Relaxed structures from a DFT study of CH4 adsorbed on Ru(0001) precovered with 13.8 CH per nm²

They can include metastable forms and reference structures, such as a clean host or a free molecule. Learned potentials proposed many of the starting structures, and made any amorphous part.

A slab (C15H18Ru64), relaxed in rev-vdW-DF2 with the first 32 atoms held:
97
Lattice="10.8425 0 0 -5.4212 9.3898 0 0 0 25" pbc="T T F"
Ru 0 1.565 6
Ru 2.711 1.565 6
Ru 5.421 1.565 6
Ru 8.132 1.565 6
Ru -1.355 3.912 6
Ru 1.355 3.912 6
Ru 4.066 3.912 6
Ru 6.777 3.912 6
Ru -2.711 6.26 6
Ru 0 6.26 6
Ru 2.711 6.26 6
Ru 5.421 6.26 6
Ru -4.066 8.607 6
Ru -1.355 8.607 6
Ru 1.355 8.607 6
Ru 4.066 8.607 6
Ru 1.355 0.783 8.138
Ru 4.066 0.783 8.138
Ru 6.777 0.783 8.138
Ru 9.487 0.783 8.138
Ru 0 3.13 8.138
Ru 2.711 3.13 8.138
Ru 5.421 3.13 8.138
Ru 8.132 3.13 8.138
Ru -1.355 5.477 8.138
Ru 1.355 5.477 8.138
Ru 4.066 5.477 8.138
Ru 6.777 5.477 8.138
Ru -2.711 7.825 8.138
Ru 0 7.825 8.138
Ru 2.711 7.825 8.138
Ru 5.421 7.825 8.138
Ru -1.356 3.901 10.226
Ru -2.722 6.256 10.249
Ru -4.077 8.613 10.224
Ru -1.357 8.619 10.249
Ru 1.365 8.613 10.226
Ru -0.003 1.567 10.273
Ru 2.707 1.561 10.254
Ru 5.422 1.561 10.253
Ru 8.132 1.565 10.272
Ru 1.347 3.917 10.255
Ru 4.065 3.913 10.275
Ru 6.781 3.914 10.253
Ru 0.012 6.253 10.251
Ru 2.702 6.265 10.255
Ru 5.423 6.265 10.254
Ru 4.062 8.609 10.273
Ru 4.069 0.8 12.44
Ru -1.356 5.537 12.449
Ru 6.763 5.466 12.44
Ru -2.656 7.794 12.436
Ru -0.052 7.796 12.449
Ru 1.381 0.761 12.523
Ru 6.756 0.763 12.524
Ru 9.491 0.78 12.527
Ru 2.706 3.125 12.534
Ru 5.43 3.125 12.534
Ru -0.005 3.159 12.526
Ru 8.138 3.157 12.524
Ru 1.369 5.469 12.453
Ru 4.068 5.483 12.535
Ru 2.683 7.815 12.526
Ru 5.453 7.814 12.523
C 2.759 1.523 13.768
C 5.379 1.521 13.77
C 0.017 1.57 13.776
C 8.124 1.569 13.776
C 4.068 3.911 13.792
C -1.354 4.03 13.765
C 1.347 3.967 13.773
C 6.793 3.971 13.77
C 2.659 6.24 13.773
C 5.482 6.239 13.768
C -1.367 7.049 13.804
C -3.957 8.544 13.759
C 1.254 8.547 13.765
C 4.07 8.59 13.777
H 2.786 1.528 14.867
H 5.352 1.527 14.869
H 0.029 1.576 14.876
H 8.113 1.576 14.876
H 4.069 3.91 14.891
H -1.358 4.045 14.865
H 1.372 3.973 14.871
H 6.775 3.992 14.869
H 2.665 6.215 14.871
H 5.491 6.213 14.868
H -1.387 7.061 14.902
H -3.936 8.532 14.858
H 1.238 8.543 14.865
H 4.071 8.577 14.876
H 0.457 5.984 15.89
C 0.463 5.985 16.986
H 1.32 5.404 17.352
H -0.466 5.535 17.358
H 0.54 7.016 17.352

A slab (C15H18Ru64), relaxed in rev-vdW-DF2 with the first 32 atoms held:
97
Lattice="10.8425 0 0 -5.4212 9.3898 0 0 0 25" pbc="T T F"
Ru 0 1.565 6
Ru 2.711 1.565 6
Ru 5.421 1.565 6
Ru 8.132 1.565 6
Ru -1.355 3.912 6
Ru 1.355 3.912 6
Ru 4.066 3.912 6
Ru 6.777 3.912 6
Ru -2.711 6.26 6
Ru 0 6.26 6
Ru 2.711 6.26 6
Ru 5.421 6.26 6
Ru -4.066 8.607 6
Ru -1.355 8.607 6
Ru 1.355 8.607 6
Ru 4.066 8.607 6
Ru 1.355 0.783 8.138
Ru 4.066 0.783 8.138
Ru 6.777 0.783 8.138
Ru 9.487 0.783 8.138
Ru 0 3.13 8.138
Ru 2.711 3.13 8.138
Ru 5.421 3.13 8.138
Ru 8.132 3.13 8.138
Ru -1.355 5.477 8.138
Ru 1.355 5.477 8.138
Ru 4.066 5.477 8.138
Ru 6.777 5.477 8.138
Ru -2.711 7.825 8.138
Ru 0 7.825 8.138
Ru 2.711 7.825 8.138
Ru 5.421 7.825 8.138
Ru -0.007 1.563 10.25
Ru 2.712 1.572 10.249
Ru -1.357 3.913 10.24
Ru 1.361 3.916 10.235
Ru -2.715 6.257 10.249
Ru 0.003 6.265 10.238
Ru -1.354 8.611 10.25
Ru 5.418 1.565 10.281
Ru 8.136 1.568 10.271
Ru 4.061 3.906 10.259
Ru 6.777 3.918 10.273
Ru 2.691 6.248 10.252
Ru 5.416 6.266 10.268
Ru -4.071 8.604 10.271
Ru 1.348 8.609 10.258
Ru 4.069 8.605 10.267
Ru 2.699 3.131 12.449
Ru 0.015 3.151 12.444
Ru -1.327 5.475 12.444
Ru 1.335 5.466 12.384
Ru -0.002 7.817 12.444
Ru 1.357 0.799 12.522
Ru 4.063 0.781 12.526
Ru 6.778 0.779 12.536
Ru 9.491 0.786 12.527
Ru 5.419 3.133 12.54
Ru 8.15 3.138 12.529
Ru 4.038 5.467 12.522
Ru 6.784 5.476 12.526
Ru -2.693 7.814 12.521
Ru 2.689 7.807 12.521
Ru 5.417 7.82 12.533
C 2.585 6.186 13.739
C 0.021 1.635 13.762
C 2.7 1.623 13.765
C 5.418 1.561 13.794
C 8.14 1.574 13.791
C 3.996 3.899 13.77
C 6.79 3.91 13.792
C -1.234 3.979 13.755
C -2.639 6.237 13.76
C 5.408 6.241 13.784
C -4.056 8.608 13.779
C -1.309 8.569 13.764
C 1.311 8.555 13.768
C 4.048 8.6 13.784
H 2.535 6.158 14.837
H 2.721 1.643 14.864
H 5.415 1.555 14.894
H 8.137 1.573 14.891
H 0 1.656 14.861
H 3.987 3.875 14.87
H 6.792 3.908 14.892
H -1.28 3.951 14.853
H -2.632 6.209 14.859
H 5.409 6.23 14.883
H -4.05 8.611 14.879
H -1.279 8.576 14.862
H 1.284 8.561 14.867
H 4.038 8.605 14.884
H -0.05 6.269 15.511
C 0.09 6.054 16.579
H 0.646 5.114 16.685
H -0.886 5.957 17.071
H 0.655 6.867 17.053

A slab (C15H18Ru64), relaxed in rev-vdW-DF2 with the first 32 atoms held:
97
Lattice="10.8425 0 0 -5.4212 9.3898 0 0 0 25" pbc="T T F"
Ru 0 1.565 6
Ru 2.711 1.565 6
Ru 5.421 1.565 6
Ru 8.132 1.565 6
Ru -1.355 3.912 6
Ru 1.355 3.912 6
Ru 4.066 3.912 6
Ru 6.777 3.912 6
Ru -2.711 6.26 6
Ru 0 6.26 6
Ru 2.711 6.26 6
Ru 5.421 6.26 6
Ru -4.066 8.607 6
Ru -1.355 8.607 6
Ru 1.355 8.607 6
Ru 4.066 8.607 6
Ru 1.355 0.783 8.138
Ru 4.066 0.783 8.138
Ru 6.777 0.783 8.138
Ru 9.487 0.783 8.138
Ru 0 3.13 8.138
Ru 2.711 3.13 8.138
Ru 5.421 3.13 8.138
Ru 8.132 3.13 8.138
Ru -1.355 5.477 8.138
Ru 1.355 5.477 8.138
Ru 4.066 5.477 8.138
Ru 6.777 5.477 8.138
Ru -2.711 7.825 8.138
Ru 0 7.825 8.138
Ru 2.711 7.825 8.138
Ru 5.421 7.825 8.138
Ru 0.011 1.571 10.226
Ru 5.412 1.57 10.225
Ru 8.129 1.577 10.25
Ru 2.711 6.248 10.226
Ru 1.344 8.604 10.25
Ru 4.078 8.601 10.248
Ru 2.707 1.566 10.272
Ru -1.354 3.909 10.253
Ru 1.355 3.913 10.272
Ru 4.063 3.915 10.272
Ru 6.773 3.908 10.254
Ru -2.712 6.261 10.277
Ru 0.004 6.261 10.253
Ru 5.413 6.264 10.255
Ru -4.074 8.612 10.255
Ru -1.354 8.613 10.254
Ru 6.833 0.75 12.444
Ru 9.436 0.753 12.445
Ru 8.134 3.148 12.438
Ru -0.014 7.815 12.438
Ru 5.434 7.817 12.449
Ru 2.71 7.884 12.445
Ru 1.328 0.772 12.526
Ru 4.098 0.771 12.524
Ru -0.021 3.111 12.524
Ru 2.715 3.128 12.525
Ru 5.447 3.108 12.524
Ru -1.347 5.473 12.535
Ru 1.362 5.505 12.524
Ru 4.061 5.506 12.526
Ru 6.771 5.474 12.538
Ru -2.71 7.832 12.538
C -0.102 1.504 13.764
C 2.715 1.548 13.776
C 5.53 1.502 13.761
C -1.399 3.868 13.769
C 1.349 3.916 13.775
C 4.082 3.917 13.776
C 6.825 3.87 13.77
C -2.708 6.259 13.794
C 0.017 6.321 13.769
C 5.409 6.319 13.773
C 2.712 6.379 13.764
C -4.123 8.588 13.773
C -1.294 8.586 13.769
C 2.712 9.389 13.805
H 8.133 -0.001 14.905
H -0.121 1.495 14.863
H 2.716 1.537 14.876
H 5.548 1.492 14.861
H -1.431 3.872 14.867
H 1.343 3.92 14.873
H 4.093 3.922 14.876
H 6.854 3.873 14.869
H -2.707 6.258 14.893
H -0.002 6.346 14.867
H 5.429 6.337 14.872
H 2.711 6.399 14.863
H -4.129 8.563 14.872
H -1.282 8.56 14.869
H 0.004 3.678 17.122
H -0.911 5.216 17.1
H 0.879 5.24 17.144
C -0.018 4.711 17.489
H -0.045 4.712 18.585

A slab (C15H18Ru64), relaxed in rev-vdW-DF2 with the first 32 atoms held:
97
Lattice="10.8425 0 0 -5.4212 9.3898 0 0 0 25" pbc="T T F"
Ru 0 1.565 6
Ru 2.711 1.565 6
Ru 5.421 1.565 6
Ru 8.132 1.565 6
Ru -1.355 3.912 6
Ru 1.355 3.912 6
Ru 4.066 3.912 6
Ru 6.777 3.912 6
Ru -2.711 6.26 6
Ru 0 6.26 6
Ru 2.711 6.26 6
Ru 5.421 6.26 6
Ru -4.066 8.607 6
Ru -1.355 8.607 6
Ru 1.355 8.607 6
Ru 4.066 8.607 6
Ru 1.355 0.783 8.138
Ru 4.066 0.783 8.138
Ru 6.777 0.783 8.138
Ru 9.487 0.783 8.138
Ru 0 3.13 8.138
Ru 2.711 3.13 8.138
Ru 5.421 3.13 8.138
Ru 8.132 3.13 8.138
Ru -1.355 5.477 8.138
Ru 1.355 5.477 8.138
Ru 4.066 5.477 8.138
Ru 6.777 5.477 8.138
Ru -2.711 7.825 8.138
Ru 0 7.825 8.138
Ru 2.711 7.825 8.138
Ru 5.421 7.825 8.138
Ru -2.714 6.255 10.237
Ru -0.001 6.253 10.236
Ru 2.706 6.255 10.249
Ru 5.419 6.257 10.25
Ru -1.357 8.608 10.24
Ru 1.354 8.614 10.25
Ru -0.008 1.566 10.268
Ru 2.706 1.561 10.273
Ru 5.421 1.56 10.271
Ru 8.136 1.563 10.266
Ru -1.355 3.935 10.252
Ru 1.359 3.919 10.259
Ru 4.064 3.916 10.281
Ru 6.771 3.919 10.258
Ru -4.065 8.613 10.25
Ru 4.066 8.613 10.271
Ru -1.357 5.501 12.384
Ru 1.349 5.487 12.449
Ru 6.783 5.483 12.444
Ru -2.694 7.801 12.445
Ru -0.01 7.803 12.443
Ru 1.36 0.776 12.528
Ru 4.068 0.763 12.529
Ru 6.776 0.777 12.526
Ru 9.489 0.788 12.533
Ru 2.707 3.131 12.539
Ru 5.425 3.13 12.537
Ru -0.005 3.16 12.524
Ru 8.136 3.156 12.518
Ru 4.066 5.481 12.527
Ru 2.697 7.815 12.522
Ru 5.44 7.815 12.521
C -1.358 4.056 13.738
C 0.009 1.586 13.785
C 2.72 1.554 13.792
C 5.418 1.553 13.791
C 8.129 1.584 13.783
C 4.067 3.917 13.794
C 1.334 3.979 13.77
C 6.802 3.978 13.768
C 2.656 6.24 13.766
C 5.478 6.239 13.763
C -1.352 8.47 13.754
C -4.009 8.555 13.761
C 1.306 8.556 13.761
C 4.07 8.598 13.78
H -1.365 4.115 14.836
H 0.019 1.591 14.884
H 2.723 1.555 14.892
H 5.417 1.554 14.891
H 8.12 1.591 14.882
H 4.069 3.923 14.894
H 1.353 3.998 14.869
H 6.787 3.998 14.867
H 2.65 6.212 14.865
H 5.489 6.21 14.862
H -1.351 8.524 14.852
H -3.981 8.56 14.861
H 1.277 8.565 14.86
H 4.07 8.591 14.879
H -0.004 6.296 15.512
H -1.431 6.284 16.587
C -0.334 6.274 16.559
H 0.036 5.363 17.048
H 0.054 7.152 17.091
